Relaxed structures from a DFT study of an O vacancy near the interface of HfO2/SiO2 on Si(001)

They can include metastable forms and reference structures, such as a clean host or a free molecule. Learned potentials proposed many of the starting structures, and made any amorphous part.

A periodic cell (H4Hf33O129Si122, charge +1, net moment 1 μB), relaxed in r2SCAN:
288
Lattice="10.8885 0 0 0 10.8885 0 1.0762 -0.3654 37.9438" pbc="T T T"
O 2.853 2.741 0.15
O 8.32 8.122 0.203
Si 9.466 9.275 0.232
Si 4.036 3.862 0.256
Si 2.009 7.052 0.34
Si 1.59 1.741 0.392
Si 4.11 9.397 0.392
Si 7.516 1.806 0.536
Si 7.203 6.975 0.468
Si 9.189 3.589 0.577
Si 0.248 8.153 1.526
Si 2.831 0.06 1.598
Si 5.68 2.787 1.637
Si 8.488 0.029 1.697
Si 3.032 5.47 1.705
Si 5.637 8.203 1.726
Si 0.101 2.773 1.84
Si 8.314 5.389 1.781
Si 4.275 1.386 2.956
Si 1.565 4.165 3.049
Si 9.789 6.801 2.976
Si 1.532 9.539 2.979
Si 7.039 9.58 3.025
Si 6.93 4.111 3.141
Si 4.344 6.813 3.108
Si 9.784 1.303 3.177
Si 5.634 0.035 4.373
Si 2.932 2.745 4.368
Si 8.351 2.715 4.435
Si 0.216 5.495 4.43
Si 2.914 8.198 4.378
Si 8.407 8.173 4.36
Si 5.646 5.474 4.522
Si 0.258 10.843 4.482
Si 1.607 1.379 5.776
Si 6.983 1.369 5.773
Si 4.254 4.089 5.791
Si 9.736 4.099 5.765
Si 7.058 6.843 5.791
Si 1.571 6.851 5.771
Si 9.737 9.505 5.784
Si 4.288 9.551 5.751
Si 8.364 0.003 7.115
Si 0.216 2.734 7.133
Si 5.638 2.737 7.137
Si 2.912 5.478 7.135
Si 5.663 8.197 7.136
Si 2.952 0.025 7.157
Si 8.393 5.457 7.161
Si 0.206 8.165 7.161
Si 4.315 1.386 8.52
Si 9.717 1.368 8.475
Si 1.563 4.121 8.491
Si 7 4.09 8.495
Si 4.297 6.816 8.491
Si 9.743 6.815 8.533
Si 1.571 9.535 8.495
Si 7.028 9.551 8.503
Si 11.056 -0.017 9.837
Si 2.956 2.79 9.845
Si 5.693 0.031 9.875
Si 8.346 2.714 9.862
Si 5.651 5.453 9.872
Si 11.098 5.45 9.89
Si 2.95 8.188 9.865
Si 8.367 8.181 9.888
Si 1.564 1.382 11.077
Si 9.682 4.095 11.201
Si 1.583 6.828 11.223
Si 6.991 6.821 11.236
Si 4.355 9.542 11.204
Si 7.024 1.363 11.295
Si 4.32 4.109 11.28
Si 9.704 9.541 11.275
Si 2.967 0.093 12.424
Si 11.059 2.659 12.443
Si 2.964 5.521 12.614
Si 8.343 5.468 12.605
Si 11.106 8.176 12.598
Si 8.324 -0.038 12.712
Si 5.678 2.733 12.679
Si 5.68 8.19 12.651
Si 1.524 4.049 13.712
Si 1.668 9.609 13.758
Si 9.786 1.325 13.931
Si 4.277 1.319 13.955
Si 9.735 6.825 13.964
Si 7.016 4.121 14.051
Si 4.247 6.928 14.056
Si 6.998 9.487 14.18
Si 2.611 2.532 15.087
Si 10.949 5.188 15.1
Si 0.554 0.184 15.187
Si 8.739 2.963 15.216
Si 5.842 5.771 15.331
Si 3.267 8.775 15.252
Si 5.089 10.408 15.271
Si 8.24 7.854 15.508
O 1.559 1.397 15.615
O 9.859 4.08 15.684
O 7.055 6.768 15.771
H 0.87 5.802 16.173
O 3.018 3.37 16.412
O 8.209 2.176 16.54
O 11.189 10.242 16.574
H 5.372 -0.047 16.669
O 5.085 5.425 16.725
O 2.466 8.641 16.702
O 8.889 8.112 16.992
Si 1.265 9.357 17.565
O 6.475 3.564 17.829
Si 7.853 2.731 18.026
Si 2.578 3.396 17.976
O 10.027 5.922 17.954
O 1.056 3.989 18.122
Si 5.31 4.649 18.122
Si 9.763 7.502 18.244
O 11.202 8.252 18.254
O 2.687 1.896 18.541
O 9.209 3.496 18.531
O 3.827 4.212 18.643
Si 10.485 4.529 18.669
O 1.96 10.268 18.701
O 7.407 1.541 18.992
O 5.966 5.561 19.282
Si 2.081 0.776 19.524
O 8.993 7.69 19.672
O 0.59 1.317 19.888
O 6.677 10.076 19.963
Si 7.549 0.538 20.244
O 10.689 4.841 20.231
O 9.155 0.273 20.355
Si 6.358 5.212 20.816
O 2.952 0.599 20.864
Si 10.386 1.051 21.023
O 7.824 4.614 21.129
Si 9.156 7.739 21.33
Hf 5.999 8.822 21.311
O 5.274 4.147 21.421
O 6.295 6.676 21.509
O 7.135 1.187 21.655
O 3.268 5.78 21.654
O 10.249 8.814 21.728
Hf 9.704 4.474 21.845
O 10.031 2.447 21.863
O 4.147 8.266 21.924
O 1.557 7.722 22.129
O 7.801 8.531 22.095
O 2.834 3.164 22.158
Si 3.883 4.377 22.186
O 10.989 0.26 22.302
Si 3.013 7.201 22.371
O 5.365 10.318 22.567
Hf 3.149 1.034 22.786
O 11.287 4.877 23.117
Hf 0.663 9.226 23.125
Hf 7.555 6.66 23.312
O 2.566 9.978 23.283
Hf 6.572 0.862 23.529
O 4.899 1.978 23.569
O 1.564 1.823 23.696
O 3.83 4.611 23.843
O 6.458 5.009 23.813
Hf 10.424 1.537 23.94
O 8.859 4.934 23.863
O 8.411 2.028 23.989
O 3.329 7.211 24.049
Hf 1.83 3.841 24.146
O 5.864 7.623 24.059
Hf 4.423 9.206 24.107
Hf 10.426 6.044 24.744
O 11.456 7.829 24.664
O 10.628 10.613 24.726
O 8.728 7.455 24.759
O 6.212 10.165 24.881
O 3.706 0.358 25.043
Hf 7.494 3.625 25.003
Hf 5.032 5.931 24.979
O 10.978 3.099 25.223
O 6.581 1.695 25.527
O 1.376 5.483 25.465
Hf 4.533 2.216 25.702
O 2.7 3.02 25.865
O 5.581 4.021 25.931
Hf 2.155 7.328 26.004
O 3.704 8.791 26.017
O 6.698 6.275 26.316
O 3.756 6.035 26.505
O 8.596 9.779 26.506
O 9.761 5.992 26.603
Hf 6.811 -0.239 26.745
O 1.445 0.795 26.837
Hf 8.288 7.595 26.764
Hf 10.513 10.435 26.78
O 7.992 3.77 26.894
O 1.27 9.135 26.857
Hf 3.01 10.491 26.888
O 9.917 1.471 27.012
Hf 0.926 2.735 27.13
O 4.683 0.908 27.336
O 6.492 8.821 27.544
Hf 6.501 4.926 27.887
O 9.966 7.947 28.001
O 1.935 6.913 28.063
O 7.258 1.143 28.175
O 10.381 3.925 28.192
O 2.236 3.792 28.299
Hf 8.868 2.504 28.364
O 4.893 3.681 28.453
Hf 3.37 5.478 28.483
O 8.009 6.185 28.546
Hf 9.939 5.864 28.743
O 5.214 6.397 28.842
O 2.76 9.731 28.851
O 10.604 10.342 28.862
Hf 0.824 8.522 28.96
Hf 5.586 1.887 29.186
O 0.909 1.877 29.339
O 7.29 3.477 29.391
Hf 5.761 8.336 29.375
O 5.396 10.489 29.639
O 3.719 1.513 29.887
O 11.052 6.951 30.105
Hf 2.344 2.975 30.183
O 9.262 1.885 30.263
O 2.882 5.121 30.368
O 7.375 8.219 30.36
Hf 3.593 10.369 30.503
Hf 10.887 0.498 30.571
O 9.528 4.668 30.734
O 4.398 8.479 30.879
O 0.916 9.371 30.87
O 5.847 2.499 31.227
Hf 7.918 3.247 31.379
O 1.934 0.866 31.595
O 1.048 3.692 31.648
Si 10.57 4.509 31.949
Si 7.702 8.416 31.929
O 3.499 3.391 32.054
O 7.065 4.93 32.068
Hf 11.154 7.874 32.115
O 2.386 7.219 32.246
O 9.163 7.855 32.2
O 9.874 0.099 32.268
O 7.45 9.962 32.307
Hf 2.506 5.191 32.441
Si 4.823 2.603 32.495
O 7.804 1.72 32.632
O 11.227 5.822 32.611
O 6.493 7.597 32.746
O 3.2 9.844 32.689
Si 8.402 0.255 32.91
O 4.247 1.127 32.886
O 4.715 5.95 32.934
Hf 4.048 7.961 32.936
Si 2.735 0.481 32.979
O 9.756 3.599 33.06
Si 6.365 5.945 33.077
O 5.431 3.319 33.834
O 11.195 8.72 33.917
O 1.916 0.784 34.306
O 2.423 5.202 34.411
O 8.26 0.071 34.538
O 7.176 5.842 34.497
Si 9.974 3.446 34.714
O 3.408 7.625 34.806
O 11.497 2.89 35.071
O 9.251 7.472 35.242
O 3.478 2.543 35.334
O 8.783 2.52 35.261
O 9.63 4.918 35.279
Si 10.751 8.14 35.341
Si 1.946 1.963 35.424
Si 5.105 2.8 35.354
Si 2.434 6.461 35.418
Si 7.805 1.249 35.54
O 6.191 1.577 35.519
Si 8.476 6.064 35.452
O 11.819 6.99 35.737
O 5.431 3.809 36.605
O 10.796 9.229 36.588
O 1.853 1.276 36.898
O 2.869 5.891 36.889
O 8.145 0.784 37.048
O 7.857 6 36.961
H 5.835 9.605 37.128
H 10.767 3.661 37.204
O 4.103 7.895 37.875

A periodic cell (H4Hf33O129Si122, charge +2), relaxed in r2SCAN:
288
Lattice="10.8885 0 0 0 10.8885 0 1.0762 -0.3654 37.9438" pbc="T T T"
O 2.879 2.749 0.075
O 8.34 8.124 0.134
Si 9.478 9.284 0.249
Si 4.057 3.873 0.26
Si 1.622 1.753 0.389
Si 2.024 7.07 0.376
Si 4.121 9.402 0.393
Si 7.224 6.985 0.462
Si 7.535 1.817 0.558
Si 9.204 3.595 0.579
Si 0.259 8.168 1.531
Si 2.849 0.071 1.59
Si 5.692 2.799 1.631
Si 8.502 0.035 1.7
Si 3.054 5.478 1.704
Si 5.655 8.209 1.712
Si 0.128 2.784 1.824
Si 8.331 5.404 1.768
Si 4.289 1.399 2.959
Si 9.8 6.813 2.982
Si 1.55 9.556 2.981
Si 7.05 9.587 3.028
Si 6.948 4.125 3.135
Si 1.581 4.176 3.053
Si 4.369 6.823 3.109
Si 9.809 1.316 3.172
Si 5.648 0.046 4.366
Si 8.37 2.728 4.419
Si 2.948 2.759 4.364
Si 0.234 5.511 4.424
Si 2.934 8.21 4.366
Si 8.421 8.186 4.355
Si 0.277 -0.029 4.479
Si 5.67 5.486 4.518
Si 4.302 9.564 5.75
Si 1.625 1.394 5.778
Si 7 1.386 5.765
Si 4.273 4.104 5.79
Si 9.751 4.114 5.761
Si 1.588 6.87 5.767
Si 7.077 6.857 5.794
Si 9.752 9.521 5.781
Si 8.38 0.022 7.1
Si 5.655 2.749 7.13
Si 0.231 2.752 7.121
Si 2.931 5.498 7.122
Si 5.678 8.213 7.126
Si 2.969 0.039 7.151
Si 8.412 5.472 7.154
Si 0.225 8.185 7.152
Si 4.33 1.399 8.521
Si 9.733 1.385 8.469
Si 1.584 4.138 8.479
Si 7.016 4.105 8.49
Si 4.307 6.838 8.488
Si 9.765 6.832 8.53
Si 1.584 9.556 8.497
Si 7.042 9.574 8.491
Si 11.075 0.014 9.832
Si 8.363 2.729 9.849
Si 2.968 2.807 9.835
Si 5.708 0.042 9.868
Si 5.659 5.467 9.853
Si 11.126 5.465 9.875
Si 2.962 8.21 9.86
Si 8.385 8.209 9.864
Si 1.576 1.415 11.094
Si 9.716 4.102 11.185
Si 1.604 6.841 11.223
Si 7.003 6.846 11.2
Si 4.36 9.566 11.213
Si 7.035 1.384 11.286
Si 4.329 4.127 11.274
Si 9.718 9.57 11.261
Si 2.988 0.135 12.431
Si 11.078 2.691 12.468
Si 8.37 5.494 12.533
Si 2.982 5.532 12.619
Si 5.685 8.185 12.627
Si 11.118 8.2 12.569
Si 8.339 -0.006 12.696
Si 5.684 2.75 12.665
Si 1.684 9.623 13.739
Si 1.539 4.09 13.761
Si 9.726 6.846 13.915
Si 4.282 1.374 13.994
Si 9.783 1.354 13.959
Si 7.058 4.159 13.982
Si 4.291 6.903 14.076
Si 6.986 9.511 14.129
Si 2.602 2.568 15.148
Si 10.932 5.246 15.099
Si 0.57 0.199 15.153
Si 8.743 3.04 15.195
Si 3.301 8.766 15.195
Si 5.094 10.418 15.248
Si 5.911 5.739 15.33
Si 8.21 7.883 15.406
O 1.565 1.403 15.631
O 9.853 4.141 15.735
O 7.063 6.791 15.851
H 0.789 5.886 16.211
O 8.124 2.349 16.557
O 2.899 3.331 16.57
O 11.243 10.28 16.579
H 5.384 -0.089 16.665
O 5.247 5.161 16.724
O 2.499 8.594 16.663
O 8.95 8.254 16.85
Si 1.354 9.386 17.497
Si 7.885 2.757 18.08
Si 2.446 3.471 18.104
O 9.912 6.117 18.106
Si 9.764 7.726 18.137
Si 5.293 4.535 18.19
O 6.369 3.315 18.267
O 0.982 4.208 18.276
O 11.243 8.367 18.279
O 9.123 3.679 18.605
O 2.16 10.282 18.603
O 3.782 4.211 18.735
O 2.318 2.039 18.84
Si 10.392 4.72 18.768
O 7.858 1.401 18.984
O 5.974 5.574 19.266
O 8.91 8.18 19.497
Si 1.974 0.662 19.58
O 6.384 10.159 19.848
O 11.274 0.647 19.992
Si 7.368 0.502 20.186
O 10.516 4.984 20.368
O 8.904 10.626 20.611
Si 6.275 5.375 20.826
O 2.834 0.537 20.946
Si 8.92 8.916 20.914
Si 10.188 0.818 21.131
Hf 5.668 8.878 21.19
O 9.7 2.327 21.315
O 7.815 5.183 21.395
O 5.298 4.215 21.459
O 5.993 6.825 21.492
O 7.03 1.217 21.57
O 3.197 5.74 21.711
O 7.591 8.656 21.85
Hf 9.636 4.209 21.872
O 3.903 8.31 21.923
O 10.068 8.574 21.916
O 2.848 3.116 22.234
Si 3.882 4.358 22.229
O 1.394 7.599 22.285
Si 2.884 7.149 22.43
O 5.235 10.332 22.533
O 10.554 0.226 22.573
Hf 3.051 1.004 22.846
O 11.197 4.657 23.1
Hf 7.458 6.681 23.189
Hf 11.43 9.166 23.263
O 2.412 9.944 23.332
Hf 6.531 0.845 23.484
O 4.877 1.948 23.556
O 1.383 1.774 23.684
O 8.839 4.969 23.792
O 6.446 5.066 23.808
O 8.519 2.099 23.901
O 3.833 4.589 23.881
O 5.843 7.625 24.036
O 3.308 7.198 24.08
Hf 4.331 9.202 24.112
Hf 1.808 3.784 24.174
Hf 10.389 1.42 24.465
O 8.685 7.395 24.654
Hf 10.415 5.971 24.756
O 11.398 7.771 24.771
O 6.141 10.173 24.818
O 10.718 10.391 24.891
O 3.651 0.332 24.998
Hf 7.498 3.643 24.969
Hf 5.021 5.935 25.002
O 6.636 1.692 25.422
O 11.021 3.155 25.38
O 1.41 5.464 25.388
Hf 4.562 2.194 25.677
O 2.727 2.941 25.858
O 5.598 3.991 25.902
Hf 2.157 7.291 26.048
O 3.704 8.778 26.024
O 6.701 6.242 26.306
O 8.492 9.729 26.372
O 3.758 6.009 26.527
O 9.785 5.992 26.606
O 9.81 1.329 26.745
Hf 8.271 7.583 26.703
Hf 6.727 10.6 26.715
O 1.389 0.749 26.826
O 8.034 3.75 26.837
O 1.325 9.09 26.904
Hf 10.416 10.186 26.891
Hf 2.967 10.475 26.901
Hf 1.026 2.695 27.239
O 4.721 0.86 27.268
O 6.475 8.774 27.514
O 9.988 8.149 27.818
Hf 6.55 4.898 27.892
O 7.265 1.09 28.11
O 1.967 6.886 28.097
O 10.391 3.844 28.162
Hf 8.886 2.389 28.276
O 2.323 3.785 28.304
O 4.956 3.667 28.447
Hf 3.437 5.478 28.53
O 8.057 6.205 28.514
Hf 9.952 5.769 28.748
O 5.284 6.368 28.848
O 2.775 9.75 28.866
O 10.638 10.376 28.91
Hf 0.865 8.512 28.991
Hf 5.632 1.861 29.193
O 0.971 1.879 29.308
O 7.384 3.438 29.321
Hf 5.81 8.324 29.391
O 5.452 10.489 29.616
O 3.763 1.506 29.839
O 10.991 6.954 30.016
O 9.312 1.849 30.18
Hf 2.402 2.969 30.219
O 7.438 8.223 30.341
O 2.902 5.099 30.378
Hf 3.654 10.367 30.516
Hf 10.941 0.508 30.614
O 9.601 4.648 30.678
O 4.427 8.47 30.845
O 0.936 9.346 30.882
O 5.89 2.513 31.184
Hf 7.978 3.238 31.358
O 1.997 0.864 31.568
O 1.084 3.649 31.656
Si 10.615 4.491 31.931
Si 7.747 8.393 31.925
O 3.553 3.376 32.041
O 7.093 4.918 32.009
O 2.428 7.206 32.238
O 9.203 7.817 32.184
Hf 11.19 7.873 32.174
O 9.909 0.11 32.268
O 7.502 9.939 32.297
Si 4.886 2.594 32.488
Hf 2.563 5.179 32.489
O 7.832 1.694 32.554
O 11.278 5.811 32.56
O 6.519 7.571 32.702
O 3.24 9.834 32.661
O 4.314 1.096 32.805
Si 8.427 0.245 32.915
O 4.745 5.929 32.912
Si 2.793 0.476 32.974
O 9.754 3.6 33.009
Hf 4.085 7.946 32.964
Si 6.404 5.916 33.055
O 5.486 3.309 33.814
O 11.204 8.747 33.916
O 1.96 0.784 34.276
O 2.45 5.21 34.424
O 8.269 0.083 34.526
O 7.221 5.824 34.453
Si 9.993 3.443 34.697
O 3.436 7.612 34.79
O 11.523 2.882 34.996
O 8.784 2.524 35.194
O 9.667 4.929 35.218
O 9.27 7.478 35.192
O 3.506 2.554 35.255
Si 1.976 1.968 35.412
Si 5.134 2.807 35.361
Si 8.507 6.066 35.445
Si 10.755 8.162 35.362
O 6.208 1.57 35.493
Si 2.451 6.466 35.454
Si 7.822 1.255 35.553
O 11.831 6.999 35.684
O 5.458 3.825 36.584
O 10.82 9.245 36.584
O 1.884 1.288 36.869
O 2.871 5.905 36.906
O 7.887 5.999 36.935
O 8.188 0.807 37.04
H 5.841 9.606 37.119
H 10.743 3.631 37.174
O 4.111 7.903 37.85

A periodic cell (H4Hf33O129Si122), relaxed in r2SCAN:
288
Lattice="10.8885 0 0 0 10.8885 0 1.0762 -0.3654 37.9438" pbc="T T T"
O 2.87 2.734 0.125
O 8.326 8.114 0.177
Si 9.475 9.265 0.243
Si 4.048 3.86 0.269
Si 2.015 7.041 0.349
Si 1.609 1.735 0.398
Si 4.112 9.383 0.392
Si 7.528 1.796 0.536
Si 7.215 6.964 0.47
Si 9.198 3.578 0.578
Si 0.255 8.143 1.519
Si 2.839 0.05 1.591
Si 5.691 2.778 1.625
Si 8.496 0.02 1.69
Si 3.04 5.464 1.703
Si 5.644 8.191 1.715
Si 0.114 2.765 1.833
Si 8.322 5.382 1.774
Si 4.284 1.379 2.952
Si 9.795 6.794 2.976
Si 1.54 9.53 2.976
Si 7.043 9.573 3.02
Si 6.939 4.102 3.136
Si 1.571 4.16 3.052
Si 4.353 6.807 3.109
Si 9.793 1.297 3.173
Si 8.412 8.168 4.345
Si 5.639 0.028 4.362
Si 2.939 2.74 4.355
Si 8.358 2.707 4.423
Si 0.223 5.492 4.423
Si 2.922 8.192 4.368
Si 5.656 5.467 4.512
Si 0.266 10.837 4.472
Si 4.293 9.547 5.745
Si 1.614 1.375 5.768
Si 6.987 1.365 5.765
Si 4.26 4.084 5.784
Si 9.741 4.095 5.759
Si 7.066 6.84 5.785
Si 1.575 6.85 5.766
Si 9.74 9.5 5.775
Si 2.958 0.023 7.144
Si 8.368 -0.002 7.097
Si 0.222 2.731 7.115
Si 5.642 2.731 7.124
Si 2.917 5.476 7.117
Si 8.399 5.455 7.147
Si 0.21 8.165 7.148
Si 5.668 8.194 7.119
Si 4.316 1.385 8.515
Si 9.721 1.365 8.459
Si 1.57 4.118 8.477
Si 7.003 4.088 8.483
Si 4.296 6.818 8.476
Si 9.751 6.812 8.525
Si 1.572 9.539 8.485
Si 7.031 9.551 8.49
Si 11.063 -0.006 9.821
Si 8.352 2.711 9.835
Si 2.956 2.791 9.835
Si 5.645 5.449 9.845
Si 2.95 8.19 9.843
Si 5.694 0.028 9.859
Si 11.107 5.445 9.872
Si 8.371 8.183 9.866
Si 1.56 1.395 11.084
Si 9.695 4.08 11.181
Si 1.592 6.824 11.208
Si 6.986 6.817 11.203
Si 4.344 9.547 11.193
Si 7.024 1.372 11.273
Si 4.317 4.115 11.272
Si 9.71 9.549 11.252
Si 2.968 0.106 12.414
Si 11.064 2.673 12.459
Si 8.339 5.451 12.543
Si 2.967 5.525 12.613
Si 5.667 8.176 12.61
Si 11.111 8.178 12.559
Si 8.332 -0.019 12.676
Si 5.678 2.74 12.658
Si 1.527 4.073 13.746
Si 1.669 9.604 13.738
Si 9.77 1.335 13.945
Si 9.711 6.816 13.887
Si 4.272 1.35 13.955
Si 7.03 4.125 14.024
Si 4.27 6.914 14.064
Si 6.982 9.498 14.099
Si 0.552 0.181 15.149
Si 2.607 2.546 15.116
Si 10.911 5.221 15.084
Si 8.727 2.982 15.228
Si 3.3 8.788 15.207
Si 5.103 10.419 15.223
Si 5.875 5.752 15.329
Si 8.212 7.874 15.373
O 1.554 1.392 15.58
O 9.834 4.112 15.705
O 7.056 6.79 15.792
H 0.776 5.89 16.169
O 2.953 3.295 16.516
H 5.401 -0.07 16.63
O 8.18 2.23 16.579
O 11.227 10.28 16.57
O 5.165 5.275 16.717
O 2.535 8.687 16.682
O 8.963 8.256 16.782
Si 1.337 9.407 17.527
O 6.327 3.331 18.023
Si 2.436 3.457 18.044
O 9.851 6.088 18.005
Si 7.832 2.72 18.08
O 0.944 4.153 18.077
Si 9.754 7.705 18.093
Si 5.264 4.552 18.151
O 11.261 8.285 18.178
O 9.09 3.65 18.553
O 3.748 4.232 18.676
Si 10.379 4.687 18.665
O 2.029 10.316 18.672
O 2.342 2.034 18.782
O 7.637 1.443 19.058
O 6.005 5.491 19.25
O 8.921 8.249 19.406
Si 1.902 0.735 19.629
O 11.2 0.891 19.975
O 6.394 10.086 20.094
O 10.664 4.991 20.208
Si 7.295 0.515 20.318
O 8.878 -0.131 20.608
Si 6.334 5.322 20.814
Si 9.082 9.014 20.821
O 2.747 0.623 20.991
Si 10.142 0.978 21.165
O 7.851 5.019 21.33
O 6.184 6.813 21.412
O 10.517 8.989 21.415
O 9.674 2.469 21.494
O 5.318 4.22 21.466
Hf 5.791 8.819 21.545
O 6.964 1.248 21.687
O 3.249 5.778 21.669
O 3.907 8.314 21.683
Hf 9.807 4.494 21.86
O 7.919 8.614 21.904
Si 3.917 4.415 22.244
O 2.922 3.149 22.264
O 1.421 7.601 22.288
Si 2.93 7.209 22.355
O 10.576 0.331 22.571
O 5.087 10.478 22.658
Hf 3.157 1.056 22.888
Hf 7.788 6.635 22.992
O 11.373 4.719 23.09
Hf 11.479 9.214 23.17
O 2.441 9.977 23.364
Hf 6.483 0.893 23.628
O 1.478 1.789 23.71
O 4.905 2.082 23.746
O 5.795 7.859 23.738
O 6.573 5.195 23.794
O 3.873 4.714 23.872
O 8.401 1.89 24.019
O 8.975 4.595 23.987
O 3.338 7.303 24.025
Hf 1.892 3.806 24.21
Hf 4.317 9.299 24.224
Hf 10.395 1.466 24.352
Hf 10.406 6.01 24.586
O 8.613 7.338 24.678
O 11.404 7.853 24.723
Hf 7.5 3.621 24.917
Hf 5.11 6.092 24.888
O 6.186 10.168 24.893
O 10.73 10.478 24.877
O 3.686 0.374 25.131
O 11.081 3.126 25.365
O 1.407 5.503 25.38
O 6.592 1.675 25.633
O 5.633 4.13 25.824
O 2.751 2.986 25.927
Hf 4.63 2.303 26.001
Hf 2.118 7.309 25.968
O 3.705 8.761 26.092
O 6.624 6.369 26.326
O 8.551 9.691 26.448
O 3.779 6.045 26.463
O 9.792 6.052 26.554
Hf 8.299 7.543 26.681
O 9.868 1.389 26.846
O 8.013 3.753 26.831
Hf 6.771 10.603 26.769
O 1.426 0.761 26.922
O 1.297 9.105 26.924
Hf 10.452 10.27 26.875
Hf 2.995 10.468 26.946
Hf 1.007 2.704 27.206
O 4.78 0.69 27.415
O 6.448 8.801 27.595
Hf 6.496 4.859 27.762
O 9.992 8.043 27.963
O 5.042 3.278 28.054
O 1.888 6.877 28.061
O 7.359 1.02 28.218
O 10.403 3.9 28.171
Hf 8.881 2.46 28.285
O 2.345 3.779 28.32
Hf 3.318 5.54 28.435
O 8.025 6.135 28.468
Hf 9.957 5.862 28.658
O 5.221 6.257 28.843
O 2.78 9.689 28.911
O 10.618 10.374 28.926
Hf 0.834 8.523 29.009
Hf 5.682 1.722 29.23
O 7.302 3.426 29.338
O 0.959 1.898 29.354
Hf 5.782 8.221 29.391
O 5.472 10.448 29.756
O 3.762 1.478 29.883
O 11.031 6.943 30.084
O 9.304 1.898 30.209
Hf 2.415 2.96 30.213
O 2.982 5.084 30.36
O 7.393 8.125 30.377
Hf 3.645 10.338 30.539
Hf 10.916 0.532 30.608
O 9.543 4.66 30.714
O 4.407 8.412 30.87
O 0.905 9.365 30.913
O 5.842 2.545 31.208
Hf 7.941 3.266 31.324
O 1.981 0.86 31.609
O 1.074 3.698 31.619
Si 10.586 4.5 31.925
Si 7.716 8.394 31.937
O 7.09 4.941 32.045
O 3.5 3.363 32.098
Hf 11.16 7.861 32.141
O 2.401 7.209 32.246
O 9.174 7.841 32.228
O 9.888 0.136 32.284
O 7.48 9.955 32.259
Hf 2.52 5.184 32.437
Si 4.855 2.606 32.509
O 7.799 1.72 32.558
O 11.245 5.808 32.597
O 3.256 9.835 32.693
O 6.504 7.596 32.772
Si 8.396 0.266 32.885
O 4.304 1.114 32.885
O 4.739 5.932 32.933
Si 2.789 0.476 32.992
O 9.785 3.582 33.037
Hf 4.072 7.935 32.95
Si 6.39 5.931 33.079
O 5.463 3.326 33.842
O 11.208 8.718 33.926
O 1.962 0.766 34.313
O 2.441 5.195 34.4
O 8.222 0.08 34.505
O 7.202 5.819 34.491
Si 9.995 3.432 34.695
O 3.423 7.607 34.806
O 11.517 2.87 35.047
O 8.793 2.509 35.221
O 9.267 7.458 35.233
O 3.495 2.552 35.318
O 9.655 4.905 35.256
Si 1.969 1.955 35.428
Si 5.12 2.813 35.368
Si 2.447 6.443 35.426
Si 10.763 8.132 35.353
Si 7.81 1.25 35.537
O 6.199 1.584 35.528
Si 8.5 6.047 35.454
O 11.83 6.975 35.723
O 5.441 3.823 36.61
O 10.813 9.22 36.591
O 1.873 1.271 36.895
O 2.876 5.875 36.89
O 8.177 0.78 37.031
O 7.88 5.979 36.956
H 5.836 9.591 37.125
H 10.762 3.638 37.194
O 4.104 7.883 37.859
